Relaxed surfaces of VTiO3 (R-3)

Miller indices refer to the conventional cell with roughly a = 5.1 Å, c = 14.0 Å. A slab's termination, or an adsorbate's site, needn't be the most stable one. Unless it was free, the lattice is the bulk crystal's, which may come from another functional.

A (01-12) slab with CO added as an adsorbate (1 C, 49 O, 16 Ti and 16 V atoms), relaxed in r2SCAN+U with the first 24 atoms held:
82
Lattice="10.1616 0 0 0 11.0701 0 0 0 20.8544" pbc="T T F"
O 1.796 0.341 6.138
O 6.879 0.342 6.139
O 1.797 5.876 6.136
O 6.877 5.876 6.137
O 0.891 3.213 6.281
O 5.972 3.213 6.283
O 0.892 8.748 6.28
O 5.971 8.748 6.281
V 0.116 1.358 6.661
V 5.198 1.357 6.661
Ti 2.352 4.209 6.695
Ti 7.433 4.211 6.697
V 0.116 6.892 6.658
V 5.196 6.892 6.659
Ti 2.352 9.745 6.694
Ti 7.432 9.745 6.696
O 3.54 2.633 7.186
O 8.62 2.634 7.188
O 3.539 8.168 7.185
O 8.62 8.168 7.186
O 4.109 5.215 7.284
O 9.19 5.216 7.285
O 4.109 10.751 7.285
O 9.19 10.751 7.284
V 2.558 0.954 7.995
V 7.638 0.955 7.994
Ti 4.978 3.707 8.004
Ti 10.058 3.708 8.005
V 2.555 6.491 7.995
V 7.641 6.49 8.006
Ti 4.975 9.24 8.004
Ti 10.059 9.239 8.008
O 1.672 4.55 8.43
O 6.756 4.551 8.435
O 1.672 10.084 8.43
O 6.751 10.086 8.43
O 5.801 7.375 8.547
O 0.723 1.844 8.553
O 5.803 1.846 8.555
O 0.717 7.377 8.558
O 4.354 3.688 9.802
O 9.433 3.687 9.803
O 4.347 9.216 9.798
O 9.43 9.219 9.804
O 3.405 0.977 9.924
O 8.485 0.983 9.922
O 3.405 6.521 9.917
O 8.464 6.525 9.946
Ti 0.098 1.819 10.348
Ti 0.048 7.332 10.343
Ti 5.2 7.358 10.348
Ti 5.178 1.831 10.351
V 2.52 4.582 10.359
V 7.605 4.598 10.367
V 2.513 10.102 10.361
V 7.6 10.116 10.355
O 0.964 0.308 11.072
O 6.049 0.319 11.068
O 0.962 5.847 11.062
O 6.049 5.844 11.086
O 6.618 8.447 11.123
O 1.541 2.894 11.16
O 6.618 2.904 11.173
O 1.521 8.425 11.172
Ti 2.72 6.875 11.64
Ti 2.723 1.317 11.656
Ti 7.803 1.325 11.656
V 4.951 4.175 11.697
V 10.06 4.162 11.691
V 4.96 9.716 11.682
V 10.038 9.699 11.696
Ti 7.783 6.856 11.769
O 4.18 2.318 12.077
O 9.271 2.314 12.074
O 4.198 7.851 12.074
O 9.259 7.863 12.103
O 3.272 5.202 12.216
O 8.395 5.178 12.214
O 3.278 10.721 12.219
O 8.356 10.723 12.217
C 6.73 7.196 13.837
O 6.255 7.336 14.848

A (01-12) slab with CO added as an adsorbate (1 C, 49 O, 16 Ti and 16 V atoms), relaxed in r2SCAN+U with the first 24 atoms held:
82
Lattice="10.1616 0 0 0 11.0701 0 0 0 20.8544" pbc="T T F"
O 1.796 0.341 6.138
O 6.879 0.342 6.139
O 1.797 5.876 6.136
O 6.877 5.876 6.137
O 0.891 3.213 6.281
O 5.972 3.213 6.283
O 0.892 8.748 6.28
O 5.971 8.748 6.281
V 0.116 1.358 6.661
V 5.198 1.357 6.661
Ti 2.352 4.209 6.695
Ti 7.433 4.211 6.697
V 0.116 6.892 6.658
V 5.196 6.892 6.659
Ti 2.352 9.745 6.694
Ti 7.432 9.745 6.696
O 3.54 2.633 7.186
O 8.62 2.634 7.188
O 3.539 8.168 7.185
O 8.62 8.168 7.186
O 4.109 5.215 7.284
O 9.19 5.216 7.285
O 4.109 10.751 7.285
O 9.19 10.751 7.284
V 2.558 0.955 7.994
V 7.638 0.954 7.996
Ti 4.975 3.712 8.023
Ti 10.058 3.707 8.004
V 2.557 6.49 7.993
V 7.638 6.491 7.994
Ti 4.976 9.241 8.006
Ti 10.059 9.241 8.005
O 1.674 4.548 8.431
O 6.754 4.55 8.431
O 1.673 10.085 8.43
O 6.753 10.084 8.431
O 0.722 1.843 8.554
O 5.798 1.845 8.556
O 0.722 7.379 8.552
O 5.804 7.381 8.551
O 4.379 3.697 9.831
O 9.435 3.683 9.801
O 4.353 9.219 9.802
O 9.435 9.219 9.801
O 3.403 0.983 9.922
O 8.484 0.976 9.927
O 3.405 6.514 9.918
O 8.482 6.513 9.922
Ti 0.096 1.822 10.349
Ti 5.18 7.348 10.346
Ti 0.096 7.354 10.348
Ti 5.182 1.823 10.35
V 2.531 4.566 10.355
V 7.6 4.571 10.357
V 2.519 10.108 10.359
V 7.599 10.106 10.361
O 6.046 5.835 11.045
O 0.968 0.312 11.072
O 6.047 0.311 11.071
O 0.969 5.843 11.06
O 1.537 2.894 11.166
O 6.618 2.889 11.161
O 1.536 8.427 11.165
O 6.614 8.425 11.169
Ti 2.72 1.318 11.655
Ti 7.806 1.314 11.664
V 10.045 4.17 11.695
Ti 2.722 6.85 11.652
Ti 7.802 6.853 11.658
V 4.96 9.701 11.698
V 10.044 9.703 11.697
V 5.014 4.178 11.84
O 4.186 2.315 12.061
O 9.263 2.317 12.074
O 4.185 7.842 12.071
O 9.265 7.848 12.071
O 3.265 5.179 12.201
O 8.364 5.187 12.212
O 3.281 10.723 12.215
O 8.362 10.718 12.219
C 5.688 4.403 13.765
O 6.046 4.518 14.84

A (01-12) slab with H2O added as an adsorbate (2 H, 49 O, 16 Ti and 16 V atoms), relaxed in r2SCAN+U with the first 24 atoms held:
83
Lattice="10.1616 0 0 0 11.0701 0 0 0 20.8544" pbc="T T F"
O 1.796 0.341 6.138
O 6.879 0.342 6.139
O 1.797 5.876 6.136
O 6.877 5.876 6.137
O 0.891 3.213 6.281
O 5.972 3.213 6.283
O 0.892 8.748 6.28
O 5.971 8.748 6.281
V 0.116 1.358 6.661
V 5.198 1.357 6.661
Ti 2.352 4.209 6.695
Ti 7.433 4.211 6.697
V 0.116 6.892 6.658
V 5.196 6.892 6.659
Ti 2.352 9.745 6.694
Ti 7.432 9.745 6.696
O 3.54 2.633 7.186
O 8.62 2.634 7.188
O 3.539 8.168 7.185
O 8.62 8.168 7.186
O 4.109 5.215 7.284
O 9.19 5.216 7.285
O 4.109 10.751 7.285
O 9.19 10.751 7.284
V 2.56 0.953 7.998
V 7.632 0.96 7.998
Ti 4.972 3.7 8.028
Ti 10.059 3.706 8.009
V 2.558 6.486 7.992
V 7.637 6.49 7.99
Ti 4.979 9.245 7.999
Ti 10.059 9.243 8.003
O 1.671 4.549 8.433
O 6.76 4.556 8.431
O 1.669 10.081 8.431
O 6.754 10.087 8.431
O 5.798 1.857 8.547
O 5.805 7.383 8.548
O 0.722 1.842 8.555
O 0.722 7.373 8.559
O 4.353 3.704 9.812
O 9.444 3.69 9.813
O 4.352 9.212 9.797
O 9.435 9.211 9.81
O 3.398 0.973 9.923
O 8.491 0.979 9.93
O 3.387 6.506 9.931
O 8.49 6.517 9.927
Ti 0.102 1.801 10.349
V 7.606 4.584 10.337
Ti 5.122 7.332 10.323
Ti 5.169 1.859 10.365
V 2.53 4.568 10.365
Ti 0.131 7.367 10.359
V 2.52 10.107 10.361
V 7.606 10.134 10.353
O 6.065 5.854 10.999
O 0.966 0.301 11.073
O 6.051 0.327 11.091
O 6.673 2.895 11.104
O 0.964 5.842 11.111
O 1.539 2.892 11.169
O 1.54 8.424 11.182
O 6.619 8.443 11.156
Ti 7.743 6.963 11.577
Ti 2.745 1.325 11.664
Ti 7.799 1.326 11.671
V 10.074 4.141 11.715
Ti 2.728 6.821 11.703
V 4.962 9.714 11.688
V 10.041 9.703 11.705
V 5.064 4.143 11.818
O 4.193 2.324 12.092
O 9.278 2.306 12.082
O 4.191 7.844 12.065
O 9.247 7.833 12.077
O 3.322 5.172 12.214
O 3.285 10.715 12.213
O 8.368 10.717 12.212
O 8.3 5.147 12.301
H 7.562 4.771 12.915
O 6.167 4.374 13.45
H 5.772 4.647 14.28

A (01-12) slab with H2O added as an adsorbate (2 H, 49 O, 16 Ti and 16 V atoms), relaxed in r2SCAN+U with the first 24 atoms held:
83
Lattice="10.1616 0 0 0 11.0701 0 0 0 20.8544" pbc="T T F"
O 1.796 0.341 6.138
O 6.879 0.342 6.139
O 1.797 5.876 6.136
O 6.877 5.876 6.137
O 0.891 3.213 6.281
O 5.972 3.213 6.283
O 0.892 8.748 6.28
O 5.971 8.748 6.281
V 0.116 1.358 6.661
V 5.198 1.357 6.661
Ti 2.352 4.209 6.695
Ti 7.433 4.211 6.697
V 0.116 6.892 6.658
V 5.196 6.892 6.659
Ti 2.352 9.745 6.694
Ti 7.432 9.745 6.696
O 3.54 2.633 7.186
O 8.62 2.634 7.188
O 3.539 8.168 7.185
O 8.62 8.168 7.186
O 4.109 5.215 7.284
O 9.19 5.216 7.285
O 4.109 10.751 7.285
O 9.19 10.751 7.284
V 2.557 0.954 7.991
V 7.641 0.952 7.996
Ti 4.977 3.707 8.003
Ti 10.059 3.708 8.004
V 2.554 6.491 7.995
V 7.637 6.49 7.996
Ti 4.977 9.241 8.007
Ti 10.055 9.24 8.017
O 6.752 4.55 8.431
O 1.673 4.55 8.431
O 1.675 10.086 8.429
O 6.753 10.083 8.434
O 0.725 1.848 8.552
O 5.808 1.843 8.554
O 0.717 7.381 8.55
O 5.8 7.38 8.557
O 4.357 3.68 9.804
O 9.435 3.683 9.802
O 4.356 9.224 9.807
O 9.428 9.223 9.806
O 3.418 0.978 9.916
O 8.481 0.974 9.93
O 3.408 6.512 9.926
O 8.479 6.514 9.923
Ti 0.078 1.81 10.34
Ti 5.209 1.831 10.352
V 2.522 4.579 10.357
V 7.601 4.576 10.36
Ti 0.093 7.372 10.354
Ti 5.177 7.358 10.354
V 2.521 10.115 10.352
V 7.606 10.103 10.368
O 0.975 0.314 11.026
O 6.05 0.312 11.093
O 6.046 5.848 11.069
O 0.967 5.85 11.077
O 1.559 8.427 11.127
O 1.54 2.894 11.17
O 6.626 2.896 11.171
O 6.609 8.433 11.182
Ti 2.716 1.361 11.608
Ti 7.812 1.3 11.681
V 4.965 4.172 11.696
V 10.042 4.173 11.696
Ti 2.717 6.85 11.659
Ti 7.809 6.858 11.659
V 4.95 9.712 11.711
V 10.104 9.688 11.756
O 4.187 2.312 12.072
O 9.273 2.31 12.078
O 9.27 7.844 12.075
O 4.174 7.855 12.08
O 3.285 5.183 12.216
O 8.358 5.185 12.217
O 8.381 10.718 12.224
O 3.219 10.72 12.265
H 1.989 10.168 13.213
O 1.092 9.865 13.56
H 0.821 10.475 14.25

A (01-12) slab with H2O added as an adsorbate (2 H, 49 O, 16 Ti and 16 V atoms), relaxed in r2SCAN+U with the first 24 atoms held:
83
Lattice="10.1616 0 0 0 11.0701 0 0 0 20.8544" pbc="T T F"
O 1.796 0.341 6.138
O 6.879 0.342 6.139
O 1.797 5.876 6.136
O 6.877 5.876 6.137
O 0.891 3.213 6.281
O 5.972 3.213 6.283
O 0.892 8.748 6.28
O 5.971 8.748 6.281
V 0.116 1.358 6.661
V 5.198 1.357 6.661
Ti 2.352 4.209 6.695
Ti 7.433 4.211 6.697
V 0.116 6.892 6.658
V 5.196 6.892 6.659
Ti 2.352 9.745 6.694
Ti 7.432 9.745 6.696
O 3.54 2.633 7.186
O 8.62 2.634 7.188
O 3.539 8.168 7.185
O 8.62 8.168 7.186
O 4.109 5.215 7.284
O 9.19 5.216 7.285
O 4.109 10.751 7.285
O 9.19 10.751 7.284
V 2.569 0.95 8.01
V 7.631 0.958 7.999
Ti 4.979 3.701 8.014
Ti 10.054 3.71 7.999
V 2.557 6.49 7.992
V 7.638 6.49 7.996
Ti 4.977 9.241 8.004
Ti 10.06 9.244 8.003
O 6.753 4.548 8.433
O 1.667 4.553 8.427
O 1.676 10.084 8.432
O 6.754 10.084 8.432
O 0.732 1.838 8.53
O 5.788 1.839 8.572
O 0.721 7.383 8.552
O 5.806 7.377 8.551
O 4.352 3.682 9.812
O 9.415 3.659 9.796
O 4.361 9.221 9.8
O 9.435 9.227 9.803
O 8.487 1.003 9.919
O 3.41 6.519 9.918
O 8.486 6.507 9.925
O 3.373 0.989 9.974
Ti 0.151 1.822 10.312
V 2.52 4.585 10.347
Ti 0.097 7.37 10.348
Ti 5.185 7.352 10.348
Ti 5.097 1.793 10.358
V 7.588 4.559 10.37
V 2.531 10.128 10.36
V 7.605 10.126 10.362
O 0.965 0.301 11.057
O 6.049 0.319 11.072
O 1.535 2.916 11.073
O 6.046 5.842 11.079
O 0.969 5.856 11.052
O 6.599 2.887 11.204
O 1.536 8.437 11.174
O 6.632 8.429 11.156
Ti 7.804 1.346 11.634
Ti 2.725 6.862 11.648
V 4.95 4.163 11.709
V 10.044 4.19 11.663
Ti 7.807 6.849 11.655
V 4.988 9.695 11.684
V 10.036 9.713 11.703
Ti 2.672 1.292 11.841
O 4.141 2.321 12.121
O 9.337 2.285 12.136
O 4.196 7.848 12.069
O 9.262 7.853 12.077
O 3.262 5.19 12.222
O 8.363 5.183 12.222
O 3.331 10.705 12.219
O 8.354 10.748 12.218
H 0.422 1.797 13.106
O 1.309 1.538 13.515
H 1.52 2.196 14.183

A (01-12) slab (48 O, 16 Ti and 16 V atoms), relaxed in r2SCAN+U with the first 24 atoms held:
80
Lattice="10.1616 0 0 0 11.0701 0 0 0 20.8544" pbc="T T F"
O 1.796 0.341 6.138
O 6.879 0.342 6.139
O 1.797 5.876 6.136
O 6.877 5.876 6.137
O 0.891 3.213 6.281
O 5.972 3.213 6.283
O 0.892 8.748 6.28
O 5.971 8.748 6.281
V 0.116 1.358 6.661
V 5.198 1.357 6.661
Ti 2.352 4.209 6.695
Ti 7.433 4.211 6.697
V 0.116 6.892 6.658
V 5.196 6.892 6.659
Ti 2.352 9.745 6.694
Ti 7.432 9.745 6.696
O 3.54 2.633 7.186
O 8.62 2.634 7.188
O 3.539 8.168 7.185
O 8.62 8.168 7.186
O 4.109 5.215 7.284
O 9.19 5.216 7.285
O 4.109 10.751 7.285
O 9.19 10.751 7.284
V 2.557 0.954 7.996
V 7.638 0.955 7.996
Ti 4.977 3.707 8.005
Ti 10.058 3.707 8.006
V 2.557 6.489 7.995
V 7.637 6.49 7.995
Ti 4.976 9.241 8.006
Ti 10.059 9.241 8.004
O 1.673 4.549 8.431
O 6.753 4.55 8.431
O 1.673 10.084 8.43
O 6.753 10.084 8.432
O 0.722 1.845 8.555
O 5.803 1.844 8.555
O 0.721 7.379 8.553
O 5.802 7.379 8.554
O 4.354 3.686 9.803
O 9.434 3.688 9.803
O 4.354 9.222 9.803
O 9.435 9.221 9.802
O 3.402 0.981 9.926
O 8.484 0.982 9.926
O 3.402 6.516 9.925
O 8.483 6.517 9.925
Ti 0.098 1.824 10.352
Ti 5.178 1.823 10.351
V 2.519 4.576 10.361
V 7.599 4.577 10.361
Ti 0.097 7.359 10.35
Ti 5.177 7.359 10.351
V 2.518 10.111 10.361
V 7.6 10.111 10.361
O 0.966 0.314 11.07
O 6.048 0.314 11.073
O 0.966 5.849 11.071
O 6.047 5.849 11.072
O 1.535 2.897 11.17
O 6.616 2.897 11.17
O 1.535 8.432 11.169
O 6.615 8.433 11.169
Ti 2.723 1.322 11.661
Ti 7.803 1.322 11.66
V 4.961 4.173 11.698
V 10.041 4.174 11.698
Ti 2.721 6.857 11.659
Ti 7.803 6.857 11.66
V 4.96 9.708 11.698
V 10.042 9.709 11.697
O 4.184 2.318 12.076
O 9.264 2.319 12.076
O 4.182 7.854 12.075
O 9.264 7.854 12.075
O 3.279 5.19 12.219
O 8.36 5.191 12.219
O 3.279 10.726 12.219
O 8.36 10.725 12.219
